Relaxed structures from a DFT study of these cases:
- the reaction Ga* + F* + Hhfac(g) → Ga(hfac)* + HF(g) at a top Ga atom (originally bonded to 3 N and 3 F) on GaN(0001), with three F for every four top Ga atoms
- a top Ga atom (originally bonded to 3 N and 3 F) carrying 1 hfac (the surface has 1 F fewer) on GaN(0001), with three F for every four top Ga atoms

They can include metastable forms and reference structures, such as a clean host or a free molecule. Learned potentials proposed many of the starting structures, and made any amorphous part.

A slab (C5F17Ga64H13N64O2), relaxed in r2SCAN+rVV10 with the first 76 atoms held:
165
Lattice="12.7081 0 0 -6.3541 11.0056 0 0 0 30" pbc="T T F"
H 1.577 0.924 6
H 4.777 0.924 6
H 7.931 0.924 6
H 11.131 0.924 6
H 0 3.655 6
H 6.354 3.655 6
H -1.6 6.427 6
H 1.6 6.427 6
H 4.754 6.427 6
H 7.954 6.427 6
H -3.177 9.158 6
H 3.177 9.158 6
N 1.592 0.915 7.02
N 4.763 0.915 7.02
N 7.946 0.915 7.02
N 11.117 0.915 7.02
N 0 3.672 7.02
N 3.177 3.668 6.953
N 6.354 3.672 7.02
N 9.531 3.668 6.953
N -1.585 6.418 7.02
N 1.586 6.418 7.02
N 4.769 6.418 7.02
N 7.94 6.418 7.02
N -3.177 9.175 7.02
N 0 9.171 6.953
N 3.177 9.175 7.02
N 6.354 9.171 6.953
Ga 0 1.834 7.64
Ga 6.354 1.834 7.64
Ga 3.177 1.913 7.603
Ga 9.531 1.913 7.603
Ga -1.657 4.546 7.603
Ga 1.657 4.546 7.603
Ga 4.697 4.546 7.603
Ga 8.011 4.546 7.603
Ga -3.177 7.337 7.64
Ga 3.177 7.337 7.64
Ga 0 7.416 7.603
Ga 6.354 7.416 7.603
Ga -4.834 10.049 7.603
Ga -1.52 10.049 7.603
Ga 1.52 10.049 7.603
Ga 4.834 10.049 7.603
N 0 1.834 9.559
N 3.177 1.834 9.559
N 6.354 1.834 9.559
N 9.531 1.834 9.559
N -1.589 4.586 9.559
N 1.589 4.586 9.559
N 4.766 4.586 9.559
N 7.943 4.586 9.559
N -3.177 7.337 9.559
N 0 7.337 9.559
N 3.177 7.337 9.559
N 6.354 7.337 9.559
N -4.766 10.088 9.559
N -1.589 10.088 9.559
N 1.589 10.088 9.559
N 4.766 10.088 9.559
Ga 1.589 0.917 10.197
Ga 4.766 0.917 10.197
Ga 7.943 0.917 10.197
Ga 11.12 0.917 10.197
Ga 0 3.668 10.197
Ga 3.177 3.668 10.197
Ga 6.354 3.668 10.197
Ga 9.531 3.668 10.197
Ga -1.589 6.42 10.197
Ga 1.588 6.42 10.197
Ga 4.765 6.42 10.197
Ga 7.943 6.42 10.197
Ga -3.177 9.171 10.197
Ga 0 9.171 10.197
Ga 3.177 9.171 10.197
Ga 6.354 9.171 10.197
N 1.569 0.942 12.146
N 4.764 0.92 12.106
N 7.937 0.899 12.123
N -0.032 3.643 12.127
N 3.183 3.688 12.111
N 9.489 3.656 12.139
N 1.604 6.415 12.121
N 4.789 6.434 12.144
N 0.006 9.156 12.139
N 3.175 9.164 12.131
N 6.373 9.173 12.139
N 11.124 0.914 12.153
N 6.337 3.679 12.153
N -1.584 6.434 12.153
N 7.979 6.416 12.185
N -3.173 9.174 12.163
Ga 6.35 1.825 12.746
Ga 3.183 1.86 12.745
Ga -1.625 4.578 12.732
Ga 1.572 4.565 12.725
Ga -0.015 1.834 12.847
Ga 9.515 1.817 12.778
Ga 4.741 4.608 12.812
Ga 7.918 4.575 12.843
Ga 0.035 7.324 12.792
Ga 3.19 7.332 12.785
Ga 6.382 7.346 12.816
Ga -4.764 10.118 12.792
Ga -1.565 10.107 12.765
Ga 1.586 10.076 12.79
Ga 4.769 10.069 12.768
Ga -3.15 7.354 12.857
N 3.21 1.908 14.632
N 1.52 4.528 14.61
N -1.689 4.573 14.639
N 6.358 1.795 14.655
N 9.498 1.791 14.711
N 3.19 7.337 14.711
N 1.586 10.06 14.736
N 4.768 10.05 14.699
N -4.756 10.167 14.742
N -1.512 10.15 14.695
N 4.705 4.635 14.775
N 0.096 7.299 14.754
N 6.419 7.362 14.758
N -0.044 1.844 14.882
N 7.866 4.543 14.856
N -3.082 7.398 14.897
Ga 7.913 0.886 15.349
Ga 6.2 3.577 15.303
Ga -0.065 3.76 15.335
Ga 1.683 6.298 15.344
Ga -1.461 6.352 15.33
Ga 3.175 9.164 15.335
Ga -3.116 9.345 15.31
Ga 11.066 0.874 15.351
Ga 1.699 1.038 15.431
Ga 4.721 1.001 15.362
Ga 9.498 3.617 15.362
Ga 4.779 6.467 15.411
Ga 0.008 9.145 15.37
Ga 6.382 9.198 15.369
Ga 3.075 3.698 15.466
Ga 7.969 6.427 15.451
F 3.275 0.038 16.612
F 4.972 2.686 16.644
F -0.27 5.296 16.639
F 1.871 2.616 16.695
F 2.711 5.335 16.69
O 10.276 0.181 16.96
F 10.051 3.37 17.035
F -0.588 8.857 17.028
F 7.507 0.863 17.076
F 4.927 6.947 17.109
O 2.567 8.719 17.093
F 6.435 9.708 17.08
F 8.156 6.374 17.198
F -0.361 1.469 17.908
C 4.252 10.897 18.152
C 2.878 8.886 18.308
F 1.415 7.045 18.626
C 11.596 0.84 18.84
C 3.711 9.848 18.871
C 2.249 7.856 19.268
F 10.932 1.77 19.526
F 12.409 0.196 19.667
F 3.208 7.125 19.842
H 3.961 9.751 19.918
F 1.571 8.489 20.234

A slab (C5F17Ga64H13N64O2), relaxed in r2SCAN+rVV10 with the first 76 atoms held:
165
Lattice="12.7081 0 0 -6.3541 11.0056 0 0 0 30" pbc="T T F"
H 1.577 0.924 6
H 4.777 0.924 6
H 7.931 0.924 6
H 11.131 0.924 6
H 0 3.655 6
H 6.354 3.655 6
H -1.6 6.427 6
H 1.6 6.427 6
H 4.754 6.427 6
H 7.954 6.427 6
H -3.177 9.158 6
H 3.177 9.158 6
N 1.592 0.915 7.02
N 4.763 0.915 7.02
N 7.946 0.915 7.02
N 11.117 0.915 7.02
N 0 3.672 7.02
N 3.177 3.668 6.953
N 6.354 3.672 7.02
N 9.531 3.668 6.953
N -1.585 6.418 7.02
N 1.586 6.418 7.02
N 4.769 6.418 7.02
N 7.94 6.418 7.02
N -3.177 9.175 7.02
N 0 9.171 6.953
N 3.177 9.175 7.02
N 6.354 9.171 6.953
Ga 0 1.834 7.64
Ga 6.354 1.834 7.64
Ga 3.177 1.913 7.603
Ga 9.531 1.913 7.603
Ga -1.657 4.546 7.603
Ga 1.657 4.546 7.603
Ga 4.697 4.546 7.603
Ga 8.011 4.546 7.603
Ga -3.177 7.337 7.64
Ga 3.177 7.337 7.64
Ga 0 7.416 7.603
Ga 6.354 7.416 7.603
Ga -4.834 10.049 7.603
Ga -1.52 10.049 7.603
Ga 1.52 10.049 7.603
Ga 4.834 10.049 7.603
N 0 1.834 9.559
N 3.177 1.834 9.559
N 6.354 1.834 9.559
N 9.531 1.834 9.559
N -1.589 4.586 9.559
N 1.589 4.586 9.559
N 4.766 4.586 9.559
N 7.943 4.586 9.559
N -3.177 7.337 9.559
N 0 7.337 9.559
N 3.177 7.337 9.559
N 6.354 7.337 9.559
N -4.766 10.088 9.559
N -1.589 10.088 9.559
N 1.589 10.088 9.559
N 4.766 10.088 9.559
Ga 1.589 0.917 10.197
Ga 4.766 0.917 10.197
Ga 7.943 0.917 10.197
Ga 11.12 0.917 10.197
Ga 0 3.668 10.197
Ga 3.177 3.668 10.197
Ga 6.354 3.668 10.197
Ga 9.531 3.668 10.197
Ga -1.589 6.42 10.197
Ga 1.588 6.42 10.197
Ga 4.765 6.42 10.197
Ga 7.943 6.42 10.197
Ga -3.177 9.171 10.197
Ga 0 9.171 10.197
Ga 3.177 9.171 10.197
Ga 6.354 9.171 10.197
N 1.588 0.918 12.087
N 11.094 0.927 12.116
N 3.175 3.677 12.122
N -1.569 6.379 12.15
N 4.782 6.437 12.137
N 7.936 6.449 12.137
N -3.162 9.164 12.12
N 6.342 9.208 12.134
N 4.775 0.913 12.151
N 7.899 0.91 12.15
N 0.008 3.667 12.15
N 6.374 3.656 12.156
N 9.523 3.684 12.154
N 1.606 6.412 12.162
N -0.009 9.147 12.152
N 3.177 9.162 12.15
Ga 0.005 1.812 12.738
Ga 3.16 1.832 12.74
Ga 4.774 4.582 12.744
Ga -3.147 7.328 12.749
Ga -4.748 10.109 12.738
Ga 9.496 1.835 12.755
Ga 1.599 4.573 12.824
Ga 7.942 4.622 12.811
Ga 0.007 7.312 12.813
Ga 3.193 7.328 12.81
Ga 6.355 7.391 12.776
Ga -1.591 10.082 12.801
Ga 1.577 10.074 12.782
Ga 4.75 10.118 12.79
Ga 6.33 1.84 12.87
Ga -1.583 4.543 12.85
N 0.009 1.739 14.619
N 3.117 1.835 14.627
N 4.772 4.591 14.648
N -4.712 10.128 14.635
N 9.449 1.811 14.67
N -3.097 7.322 14.662
N 1.573 10.05 14.727
N 1.616 4.553 14.806
N 7.95 4.718 14.759
N 0.02 7.284 14.776
N 3.239 7.319 14.782
N 6.346 7.486 14.752
N -1.605 10.061 14.768
N 4.728 10.154 14.753
N 6.286 1.839 14.903
N -1.569 4.47 14.861
Ga 11.104 1.013 15.324
Ga 3.246 3.597 15.33
Ga 4.878 6.379 15.286
Ga 7.957 6.593 15.324
Ga -3.241 9.143 15.311
Ga 3.189 9.183 15.337
Ga 6.404 9.364 15.344
Ga 4.595 0.908 15.391
Ga 7.913 0.904 15.365
Ga 0.074 3.479 15.389
Ga 9.443 3.593 15.411
Ga -1.576 6.35 15.377
Ga 1.629 6.393 15.4
Ga -0.018 9.133 15.351
Ga 1.591 0.916 15.472
Ga 6.364 3.775 15.508
F -4.492 8.175 16.633
F 3.235 0.238 16.676
F 11.081 2.261 16.732
F 1.291 2.573 16.685
F 4.385 3.043 16.737
F 8.098 3.141 16.747
F 6.077 5.515 16.665
F -6.146 10.725 16.704
O 8.658 0.246 17.039
F -1.925 6.308 17.114
O 3.778 8.85 17.136
F -0.005 9.326 17.125
F 1.804 6.436 17.167
F 6.232 1.083 17.79
C 1.848 10.823 18.144
C 3.312 8.882 18.318
F 4.423 6.802 18.556
C 7.05 0.62 18.766
C 2.376 9.754 18.853
C 3.935 7.829 19.251
F 7.546 1.681 19.407
F -0.027 10.911 19.614
H 1.992 9.546 19.84
F 4.952 8.396 19.921
F 3.053 7.371 20.137

A slab (C5F17Ga64H13N64O2), relaxed in r2SCAN+rVV10 with the first 76 atoms held:
165
Lattice="12.7081 0 0 -6.3541 11.0056 0 0 0 30" pbc="T T F"
H 1.577 0.924 6
H 4.777 0.924 6
H 7.931 0.924 6
H 11.131 0.924 6
H 0 3.655 6
H 6.354 3.655 6
H -1.6 6.427 6
H 1.6 6.427 6
H 4.754 6.427 6
H 7.954 6.427 6
H -3.177 9.158 6
H 3.177 9.158 6
N 1.592 0.915 7.02
N 4.763 0.915 7.02
N 7.946 0.915 7.02
N 11.117 0.915 7.02
N 0 3.672 7.02
N 3.177 3.668 6.953
N 6.354 3.672 7.02
N 9.531 3.668 6.953
N -1.585 6.418 7.02
N 1.586 6.418 7.02
N 4.769 6.418 7.02
N 7.94 6.418 7.02
N -3.177 9.175 7.02
N 0 9.171 6.953
N 3.177 9.175 7.02
N 6.354 9.171 6.953
Ga 0 1.834 7.64
Ga 6.354 1.834 7.64
Ga 3.177 1.913 7.603
Ga 9.531 1.913 7.603
Ga -1.657 4.546 7.603
Ga 1.657 4.546 7.603
Ga 4.697 4.546 7.603
Ga 8.011 4.546 7.603
Ga -3.177 7.337 7.64
Ga 3.177 7.337 7.64
Ga 0 7.416 7.603
Ga 6.354 7.416 7.603
Ga -4.834 10.049 7.603
Ga -1.52 10.049 7.603
Ga 1.52 10.049 7.603
Ga 4.834 10.049 7.603
N 0 1.834 9.559
N 3.177 1.834 9.559
N 6.354 1.834 9.559
N 9.531 1.834 9.559
N -1.589 4.586 9.559
N 1.589 4.586 9.559
N 4.766 4.586 9.559
N 7.943 4.586 9.559
N -3.177 7.337 9.559
N 0 7.337 9.559
N 3.177 7.337 9.559
N 6.354 7.337 9.559
N -4.766 10.088 9.559
N -1.589 10.088 9.559
N 1.589 10.088 9.559
N 4.766 10.088 9.559
Ga 1.589 0.917 10.197
Ga 4.766 0.917 10.197
Ga 7.943 0.917 10.197
Ga 11.12 0.917 10.197
Ga 0 3.668 10.197
Ga 3.177 3.668 10.197
Ga 6.354 3.668 10.197
Ga 9.531 3.668 10.197
Ga -1.589 6.42 10.197
Ga 1.588 6.42 10.197
Ga 4.765 6.42 10.197
Ga 7.943 6.42 10.197
Ga -3.177 9.171 10.197
Ga 0 9.171 10.197
Ga 3.177 9.171 10.197
Ga 6.354 9.171 10.197
N 1.589 0.917 12.086
N 11.096 0.927 12.116
N 0.007 3.668 12.15
N 3.173 3.676 12.122
N -1.569 6.379 12.149
N 4.781 6.437 12.137
N 7.936 6.448 12.139
N -3.162 9.164 12.12
N 6.343 9.207 12.134
N 4.776 0.914 12.152
N 7.9 0.911 12.15
N 6.373 3.656 12.156
N 9.522 3.683 12.155
N 1.605 6.411 12.162
N -0.008 9.148 12.152
N 3.177 9.163 12.15
Ga 0.007 1.812 12.737
Ga 3.16 1.832 12.74
Ga 4.772 4.583 12.741
Ga -3.147 7.328 12.749
Ga -4.747 10.108 12.738
Ga 9.498 1.835 12.757
Ga 1.597 4.572 12.824
Ga 7.94 4.621 12.814
Ga 0.007 7.312 12.813
Ga 3.193 7.328 12.81
Ga 6.355 7.39 12.777
Ga -1.59 10.082 12.801
Ga 1.578 10.075 12.783
Ga 4.752 10.117 12.79
Ga 6.331 1.84 12.87
Ga -1.583 4.543 12.85
N 0.014 1.739 14.616
N 3.119 1.833 14.627
N 4.764 4.593 14.644
N -4.71 10.126 14.634
N 9.455 1.809 14.671
N -3.097 7.321 14.662
N 1.574 10.053 14.729
N 1.612 4.552 14.807
N 7.945 4.714 14.764
N 0.02 7.286 14.776
N 3.238 7.321 14.781
N 6.345 7.483 14.752
N -1.603 10.062 14.768
N 4.732 10.153 14.754
N 6.289 1.841 14.906
N -1.57 4.472 14.859
Ga 11.11 1.014 15.32
Ga 3.241 3.595 15.329
Ga 4.875 6.379 15.287
Ga 7.957 6.591 15.324
Ga -3.239 9.143 15.309
Ga 3.19 9.184 15.336
Ga 6.406 9.361 15.345
Ga 4.597 0.909 15.393
Ga 7.918 0.907 15.372
Ga 0.069 3.476 15.393
Ga 9.446 3.592 15.417
Ga -1.575 6.351 15.377
Ga 1.627 6.393 15.399
Ga -0.017 9.134 15.35
Ga 1.592 0.914 15.471
Ga 6.351 3.777 15.502
F -4.497 8.173 16.632
F 3.238 0.237 16.676
F 11.107 2.28 16.721
F 1.301 2.573 16.682
F 4.394 3.041 16.73
F 6.066 5.508 16.666
F -6.139 10.73 16.702
F 8.14 3.132 16.76
O 8.661 0.239 17.043
F -1.917 6.315 17.115
O 3.78 8.848 17.136
F -0.011 9.328 17.124
F 1.809 6.435 17.166
F 6.239 1.088 17.79
C 1.844 10.811 18.144
C 3.303 8.866 18.313
F 4.423 6.79 18.541
C 7.05 0.612 18.766
C 2.362 9.733 18.848
C 3.916 7.804 19.241
F 7.551 1.665 19.415
F -0.036 10.904 19.607
H 1.968 9.516 19.829
F 4.919 8.369 19.935
F 3.024 7.329 20.107

A slab (C5F17Ga64H13N64O2), relaxed in r2SCAN+rVV10 with the first 76 atoms held:
165
Lattice="12.7081 0 0 -6.3541 11.0056 0 0 0 30" pbc="T T F"
H 1.577 0.924 6
H 4.777 0.924 6
H 7.931 0.924 6
H 11.131 0.924 6
H 0 3.655 6
H 6.354 3.655 6
H -1.6 6.427 6
H 1.6 6.427 6
H 4.754 6.427 6
H 7.954 6.427 6
H -3.177 9.158 6
H 3.177 9.158 6
N 1.592 0.915 7.02
N 4.763 0.915 7.02
N 7.946 0.915 7.02
N 11.117 0.915 7.02
N 0 3.672 7.02
N 3.177 3.668 6.953
N 6.354 3.672 7.02
N 9.531 3.668 6.953
N -1.585 6.418 7.02
N 1.586 6.418 7.02
N 4.769 6.418 7.02
N 7.94 6.418 7.02
N -3.177 9.175 7.02
N 0 9.171 6.953
N 3.177 9.175 7.02
N 6.354 9.171 6.953
Ga 0 1.834 7.64
Ga 6.354 1.834 7.64
Ga 3.177 1.913 7.603
Ga 9.531 1.913 7.603
Ga -1.657 4.546 7.603
Ga 1.657 4.546 7.603
Ga 4.697 4.546 7.603
Ga 8.011 4.546 7.603
Ga -3.177 7.337 7.64
Ga 3.177 7.337 7.64
Ga 0 7.416 7.603
Ga 6.354 7.416 7.603
Ga -4.834 10.049 7.603
Ga -1.52 10.049 7.603
Ga 1.52 10.049 7.603
Ga 4.834 10.049 7.603
N 0 1.834 9.559
N 3.177 1.834 9.559
N 6.354 1.834 9.559
N 9.531 1.834 9.559
N -1.589 4.586 9.559
N 1.589 4.586 9.559
N 4.766 4.586 9.559
N 7.943 4.586 9.559
N -3.177 7.337 9.559
N 0 7.337 9.559
N 3.177 7.337 9.559
N 6.354 7.337 9.559
N -4.766 10.088 9.559
N -1.589 10.088 9.559
N 1.589 10.088 9.559
N 4.766 10.088 9.559
Ga 1.589 0.917 10.197
Ga 4.766 0.917 10.197
Ga 7.943 0.917 10.197
Ga 11.12 0.917 10.197
Ga 0 3.668 10.197
Ga 3.177 3.668 10.197
Ga 6.354 3.668 10.197
Ga 9.531 3.668 10.197
Ga -1.589 6.42 10.197
Ga 1.588 6.42 10.197
Ga 4.765 6.42 10.197
Ga 7.943 6.42 10.197
Ga -3.177 9.171 10.197
Ga 0 9.171 10.197
Ga 3.177 9.171 10.197
Ga 6.354 9.171 10.197
N 1.57 0.941 12.145
N 4.764 0.921 12.106
N 7.937 0.899 12.123
N -0.032 3.642 12.127
N 3.182 3.689 12.111
N 9.489 3.655 12.139
N 1.604 6.415 12.121
N 4.789 6.434 12.144
N 0.005 9.157 12.139
N 3.175 9.165 12.131
N 6.372 9.173 12.139
N 11.125 0.914 12.154
N 6.336 3.68 12.152
N -1.583 6.434 12.152
N 7.978 6.416 12.184
N -3.172 9.173 12.163
Ga 6.351 1.825 12.745
Ga 3.183 1.861 12.744
Ga -1.624 4.577 12.732
Ga 1.571 4.566 12.724
Ga -0.014 1.833 12.848
Ga 9.515 1.817 12.779
Ga 4.741 4.608 12.812
Ga 7.919 4.575 12.843
Ga 0.034 7.324 12.792
Ga 3.19 7.333 12.784
Ga 6.382 7.346 12.815
Ga -4.764 10.117 12.791
Ga -1.565 10.108 12.766
Ga 1.586 10.075 12.79
Ga 4.769 10.069 12.769
Ga -3.15 7.352 12.856
N 3.209 1.91 14.629
N 1.519 4.531 14.61
N -1.688 4.571 14.64
N 6.359 1.796 14.653
N 9.499 1.79 14.712
N 3.19 7.338 14.71
N 1.584 10.06 14.737
N 4.768 10.05 14.7
N -4.756 10.165 14.741
N -1.515 10.153 14.698
N 4.705 4.635 14.778
N 0.095 7.301 14.753
N 6.419 7.361 14.757
N -0.04 1.843 14.885
N 7.867 4.542 14.854
N -3.083 7.395 14.897
Ga 7.913 0.886 15.349
Ga 6.201 3.577 15.301
Ga -0.063 3.759 15.334
Ga 1.682 6.3 15.343
Ga -1.46 6.351 15.332
Ga 3.174 9.165 15.335
Ga -3.118 9.341 15.305
Ga 11.068 0.874 15.352
Ga 1.705 1.035 15.437
Ga 4.72 1.007 15.362
Ga 9.498 3.616 15.362
Ga 7.968 6.425 15.449
Ga 4.778 6.468 15.411
Ga 0.005 9.146 15.37
Ga 6.382 9.197 15.368
Ga 3.072 3.7 15.465
F 3.259 0.056 16.611
F 4.972 2.676 16.642
F -0.273 5.298 16.64
F 1.874 2.626 16.694
F 2.708 5.344 16.69
O 10.278 0.182 16.962
F 10.046 3.374 17.037
F -0.609 8.853 17.022
F 7.502 0.858 17.074
F 4.924 6.958 17.107
O 2.566 8.721 17.094
F 6.438 9.709 17.079
F 8.144 6.368 17.198
F -0.354 1.467 17.907
C 4.26 10.893 18.152
C 2.89 8.879 18.308
F 1.401 7.062 18.635
C 11.606 0.834 18.839
C 3.726 9.839 18.869
C 2.277 7.837 19.265
F 10.943 1.761 19.528
F 12.423 0.19 19.663
F 3.242 7.071 19.779
H 3.983 9.738 19.914
F 1.652 8.456 20.275
